Relaxed structures from a DFT study of a regular O atom near the interface of amorphous SiO2 on amorphous InGaZnO4

They can include metastable forms and reference structures, such as a clean host or a free molecule. Learned potentials proposed many of the starting structures, and made any amorphous part.

A reaction's end (Ga20HIn20O150Si35Zn20, charge +1), relaxed in HSE06:
246
Lattice="11 0 0 0 11 0 0 0 26.3236" pbc="T T T"
O 4.806 10.267 0.002
Si 9.313 10.035 0.091
O 7.613 9.855 0.193
O 6.766 1.846 0.37
O 9.683 0.508 0.466
O 4.683 3.655 0.5
Zn 0.496 5.75 0.55
O 1.626 7.457 0.548
Zn 8.863 2.156 0.63
Ga 6.317 0.125 0.728
O 2.184 2.507 0.728
In 5.351 5.651 0.817
O 2.167 10.425 0.822
O 9.575 6.001 0.91
O 10.087 9.017 1.118
O 6.716 7.317 1.279
Ga 0.986 8.748 1.903
Zn 2.924 3.88 2.049
In 8.917 7.523 1.993
H 6.343 7.676 2.1
In 1.891 1.011 2.198
O 9.025 3.224 2.219
O 1.03 4.735 2.213
O 6.045 10.76 2.473
O 4.321 5.367 2.616
Zn 4.555 9.441 2.776
Ga 10.668 3.608 2.89
O 2.683 8.478 2.873
O 10.914 7.484 3.091
O 0.737 10.261 3.124
O 5.988 2.823 3.183
O 0.411 1.992 3.296
O 3.474 10.967 3.348
O 3.101 2.538 3.47
Zn 7.85 2.478 3.525
O 8.184 8.545 3.63
Zn 3.647 6.967 3.705
Ga 5.556 4.499 3.788
O 7.015 5.601 3.944
Zn 7.381 10.28 3.897
In 5.023 1.206 4.026
Zn 0.762 5.908 3.963
O 5.178 8.137 4.124
Ga 2.207 9.892 4.206
O 8.533 0.812 4.304
O 10.344 4.524 4.516
In 10.632 0.627 4.671
In 9.945 8.204 4.836
O 2.425 6.13 4.915
Zn 6.834 7.381 4.902
Ga 2.568 2.207 5.212
O 6.044 10.795 5.224
O 1.754 0.553 5.409
O 4.761 4.577 5.445
In 8.396 4.943 5.413
O 7.302 3.15 5.583
O 2.722 9.006 5.703
O 10.667 9.839 5.744
O 8.593 6.966 5.829
O 4.276 1.9 5.92
Zn 4.976 9.277 5.974
O 0.208 7.006 6.086
O 10.147 1.868 6.328
O 1.873 3.576 6.264
Ga 3.158 4.99 6.284
In 7.994 1.306 6.428
Zn 10.884 3.671 6.372
Ga 1.907 7.547 6.519
Ga 5.63 3.512 6.744
O 6.212 7.949 6.928
O 9.46 4.799 7.287
In 2.007 10.491 7.284
O 8.211 10.47 7.329
O 3.011 6.394 7.438
Ga 10.036 6.628 7.518
O 6.144 1.822 7.614
O 6.606 4.909 7.646
Zn 10.067 9.822 7.62
O 4.231 10.152 7.602
Ga 4.508 0.967 7.667
O 4.005 3.907 7.902
Ga 7.523 8.854 7.861
O 2.739 1.29 8.146
O 1.569 8.619 8.149
O 9.216 8.125 8.239
Zn 10.385 1.67 8.391
Zn 5.686 6.625 8.384
O 8.499 2.238 8.451
Ga 2.401 3.042 8.467
O 0.322 10.986 8.48
Ga 7.955 4.037 8.619
O 0.564 3.277 8.741
O 0.381 6.164 8.778
Ga 6.767 1.506 9.433
In 2.293 6.99 9.4
O 4.353 7.652 9.491
O 6.854 9.169 9.561
O 5.001 0.734 9.688
Ga 10.781 4.695 9.67
In 4.749 9.63 9.743
Zn 4.819 4.103 9.846
O 6.615 3.327 9.924
O 8.948 4.913 9.92
Zn 0.91 9.674 10.035
O 3.112 3.029 10.255
O 6.294 6.149 10.418
O 3.49 5.572 10.562
O 2.843 10.139 10.748
O 7.653 0.737 10.831
In 8.329 9.704 10.915
O 10.283 10.371 10.869
In 3.14 1.136 11.025
O 1.379 8.008 11.086
Ga 7.931 5.851 11.217
O 0.529 4.987 11.329
Ga 4.78 6.744 11.315
O 9.768 2.517 11.441
Zn 2.363 4.3 11.525
O 8.973 7.288 11.671
In 7.746 2.652 11.84
Ga 10.577 0.908 11.883
O 1.277 1.598 12.002
O 4.751 8.507 12.042
O 5.719 2.501 12.338
In 0.127 6.923 12.357
Zn 10.566 3.852 12.624
O 7.596 4.639 12.564
In 2.695 8.923 12.74
O 7.568 9.497 12.823
O 3.61 1.147 13.079
O 4.568 5.724 13.061
O 9.924 0.049 13.443
O 2.194 6.869 13.375
Si 5.125 1.551 13.538
O 2.462 4.182 13.452
Zn 8.506 7.909 13.537
Ga 5.75 9.207 13.527
O 5.93 0.142 13.666
O 10.241 5.511 13.654
O 10.399 8.393 13.71
Zn 7.907 0.195 13.818
O 1.365 10.135 13.753
In 5.963 4.242 13.886
Si 3.122 5.634 13.888
In 1.913 2.079 14.009
O 8.232 2.103 14.01
O 10.861 2.696 14.148
Si 10.838 9.88 14.166
O 6.651 7.774 14.396
O 4.075 9.226 14.505
O 5.134 2.56 14.769
Si 9.471 2.559 14.979
Si 9.756 5.465 15.195
O 8.652 6.656 15.407
O 9.09 4.036 15.533
O 6.357 5.319 15.514
O 3.421 5.649 15.473
Si 7.005 6.744 15.614
O 10.38 10.034 15.73
O 2.103 2.01 15.977
O 0.026 5.699 16.144
Si 4.05 9.693 16.074
O 9.727 1.56 16.216
O 5.38 10.587 16.267
O 7.9 10.787 16.435
O 2.744 10.519 16.512
Si 9.507 0.023 16.657
O 4.386 3.736 17.046
Si 3.588 5.114 16.997
O 6.65 7.411 17.035
Si 2.462 1.001 17.146
O 4.215 8.451 17.076
Si 6.512 0.186 17.224
O 6.303 1.779 17.385
O 2.091 4.948 17.612
Si 0.585 5.525 17.633
Si 4.955 2.526 17.92
O 4.452 6.106 17.947
Si 5.254 7.494 17.852
O 3.78 1.42 18.009
O 1.257 0.932 18.223
O 9.899 10.799 18.197
O 0.598 7.013 18.274
O 10.599 4.577 18.508
O 6.481 10.52 18.696
Si 10.911 0.734 19.059
O 10.082 2.102 19.315
O 5.724 8.067 19.3
O 5.355 3.102 19.388
O 2.631 8.122 19.603
Si 1.186 7.399 19.71
Si 10.35 3.614 19.777
Si 5.89 9.587 19.862
O 4.384 9.966 20.344
O 3.125 4.002 20.442
O 0.266 0.049 20.472
O 0.194 8.414 20.48
Si 4.709 3.853 20.638
O 1.377 6.051 20.568
O 0.658 3.547 20.708
O 9.138 4.179 20.729
O 5.256 5.368 20.841
Si 3.358 8.84 20.863
Si 1.79 4.596 21.092
O 6.79 9.726 21.188
Si 0.631 9.735 21.316
O 2.203 9.606 21.695
O 4.066 7.668 21.756
O 4.991 3.015 21.99
Si 5.019 6.401 22.053
Si 8.845 3.973 22.301
O 6.494 6.922 22.423
O 7.569 3.03 22.514
O 6.114 0.811 22.745
O 1.938 4.747 22.691
O 10.856 9.776 22.715
Si 6.793 10.348 22.692
Si 6.138 2.399 22.926
O 8.906 8.002 22.883
O 10.172 3.411 23.021
O 8.364 10.584 23.044
O 8.533 5.385 23.141
O 4.397 5.556 23.322
Si 7.835 6.877 23.264
Si 9.453 9.456 23.387
O 6.109 9.375 23.763
Si 2.955 5.039 23.885
O 5.81 2.79 24.466
Si 10.612 3.411 24.581
O 0.775 2.321 24.826
O 2.997 3.67 24.764
O 2.441 6.302 24.781
O 7.517 6.944 24.876
O 9.691 9.425 24.974
O 3.026 0.908 25.137
O 2.88 9.057 25.089
O 10.952 4.904 25.152
Si 2.283 2.356 25.433
O 9.193 3.15 25.355
In 8.727 5.233 25.57
In 6.158 8.492 25.559
Si 2.806 7.557 25.729
Si 3.191 10.461 25.891
Si 5.99 3.137 26.023
O 6.888 4.512 26.228
O 4.395 7.287 26.202
